Relaxed surfaces of Nb3Te (Pm-3n)

Miller indices refer to the conventional cell with roughly a = 5.3 Å. A slab's termination, or an adsorbate's site, needn't be the most stable one. Unless it was free, the lattice is the bulk crystal's, which may come from another functional.

A (110) slab with H added as an adsorbate (1 H, 12 Nb and 4 Te atoms), relaxed in r2SCAN with the first 9 atoms held:
17
Lattice="5.2692 0 0 0 7.4518 0 0 0 22.2318" pbc="T T F"
Te 0 0.033 6.158
Nb 2.635 0.71 7.136
Nb 0 2.866 7.193
Nb 1.304 5.615 8.128
Nb 3.965 5.615 8.128
Nb 2.635 2.765 8.785
Nb 0 0.994 8.942
Te 2.635 0.029 9.877
Te 0 3.755 9.855
Nb 2.635 4.684 10.776
Nb 0 6.49 10.939
Nb 1.319 1.912 11.632
Nb 3.95 1.912 11.632
Nb 0 4.443 12.599
Nb 2.635 6.516 12.566
H 2.635 0.988 12.86
Te 2.635 3.83 13.626

A (110) slab with H added as an adsorbate (1 H, 12 Nb and 4 Te atoms), relaxed in r2SCAN with the first 9 atoms held:
17
Lattice="5.2692 0 0 0 7.4518 0 0 0 22.2318" pbc="T T F"
Te 0 0.033 6.158
Nb 2.635 0.71 7.136
Nb 0 2.866 7.193
Nb 1.304 5.615 8.128
Nb 3.965 5.615 8.128
Nb 2.635 2.765 8.785
Nb 0 0.994 8.942
Te 2.635 0.029 9.877
Te 0 3.755 9.855
Nb 2.63 4.717 10.786
Nb 0.017 6.519 10.949
Nb 1.326 1.897 11.606
Nb 3.924 1.878 11.6
Nb 0.053 4.476 12.619
Nb 2.655 6.592 12.565
H 0.687 6.363 12.863
Te 2.708 3.748 13.573

A (110) slab with H added as an adsorbate (1 H, 12 Nb and 4 Te atoms), relaxed in r2SCAN with the first 9 atoms held:
17
Lattice="5.2692 0 0 0 7.4518 0 0 0 22.2318" pbc="T T F"
Te 0 0.033 6.158
Nb 2.635 0.71 7.136
Nb 0 2.866 7.193
Nb 1.304 5.615 8.128
Nb 3.965 5.615 8.128
Nb 2.635 2.765 8.785
Nb 0 0.994 8.942
Te 2.635 0.029 9.877
Te 0 3.755 9.855
Nb 2.635 4.714 10.786
Nb 0 6.5 10.982
Nb 1.33 1.886 11.606
Nb 3.939 1.886 11.606
H 0 0.488 12.369
Nb 0 4.444 12.602
Nb 2.635 6.552 12.555
Te 2.635 3.73 13.569

A (110) slab with H added as an adsorbate (1 H, 12 Nb and 4 Te atoms), relaxed in r2SCAN with the first 9 atoms held:
17
Lattice="5.2692 0 0 0 7.4518 0 0 0 22.2318" pbc="T T F"
Te 0 0.033 6.158
Nb 2.635 0.71 7.136
Nb 0 2.866 7.193
Nb 1.304 5.615 8.128
Nb 3.965 5.615 8.128
Nb 2.635 2.765 8.785
Nb 0 0.994 8.942
Te 2.635 0.029 9.877
Te 0 3.755 9.855
Nb 2.635 4.736 10.803
Nb 0 6.513 10.899
Nb 1.341 1.878 11.595
Nb 3.928 1.878 11.595
Nb 0 4.557 12.608
Nb 2.635 6.583 12.582
Te 2.635 3.673 13.525
H 0 5.74 14.019

A (110) slab with N added as an adsorbate (1 N, 12 Nb and 4 Te atoms), relaxed in r2SCAN with the first 9 atoms held:
17
Lattice="5.2692 0 0 0 7.4518 0 0 0 22.2318" pbc="T T F"
Te 0 0.033 6.158
Nb 2.635 0.71 7.136
Nb 0 2.866 7.193
Nb 1.304 5.615 8.128
Nb 3.965 5.615 8.128
Nb 2.635 2.765 8.785
Nb 0 0.994 8.942
Te 2.635 0.029 9.877
Te 0 3.755 9.855
Nb 2.634 4.648 10.745
Nb 0 6.517 10.955
Nb 1.318 1.947 11.714
Nb 3.951 1.947 11.714
Nb 0.001 4.458 12.602
Nb 2.637 6.711 12.566
N 2.635 1.083 13.059
Te 2.636 4.131 13.727

A (110) slab with N added as an adsorbate (1 N, 12 Nb and 4 Te atoms), relaxed in r2SCAN with the first 9 atoms held:
17
Lattice="5.2692 0 0 0 7.4518 0 0 0 22.2318" pbc="T T F"
Te 0 0.033 6.158
Nb 2.635 0.71 7.136
Nb 0 2.866 7.193
Nb 1.304 5.615 8.128
Nb 3.965 5.615 8.128
Nb 2.635 2.765 8.785
Nb 0 0.994 8.942
Te 2.635 0.029 9.877
Te 0 3.755 9.855
Nb 2.636 4.709 10.847
Nb 5.218 6.477 10.917
Nb 1.409 1.929 11.614
Nb 4.109 1.712 11.724
N 0.326 0.374 12.54
Nb 0.086 4.298 12.598
Nb 1.902 6.556 12.743
Te 2.738 3.695 13.602

A (110) slab (12 Nb and 4 Te atoms), relaxed in HSE06+D4 with the first 9 atoms held:
16
Lattice="5.2692 0 0 0 7.4518 0 0 0 22.2318" pbc="T T F"
Te 0 0.033 6.158
Nb 2.635 0.71 7.136
Nb 0 2.866 7.193
Nb 1.304 5.615 8.128
Nb 3.965 5.615 8.128
Nb 2.635 2.765 8.785
Nb 0 0.994 8.942
Te 2.635 0.029 9.877
Te 0 3.755 9.855
Nb 2.635 4.736 10.74
Nb 0 6.488 10.907
Nb 1.335 1.882 11.556
Nb 3.934 1.882 11.556
Nb 2.635 6.594 12.511
Nb 0 4.442 12.557
Te 2.635 3.73 13.444

A (110) slab with N added as an adsorbate (1 N, 12 Nb and 4 Te atoms), relaxed in HSE06+D4 with the first 9 atoms held:
17
Lattice="5.2692 0 0 0 7.4518 0 0 0 22.2318" pbc="T T F"
Te 0 0.033 6.158
Nb 2.635 0.71 7.136
Nb 0 2.866 7.193
Nb 1.304 5.615 8.128
Nb 3.965 5.615 8.128
Nb 2.635 2.765 8.785
Nb 0 0.994 8.942
Te 2.635 0.029 9.877
Te 0 3.755 9.855
Nb 2.634 4.654 10.685
Nb 0 6.51 10.919
Nb 1.327 1.939 11.675
Nb 3.943 1.938 11.673
Nb 5.269 4.449 12.549
Nb 2.634 6.709 12.52
N 2.635 1.066 13.008
Te 2.634 4.089 13.587
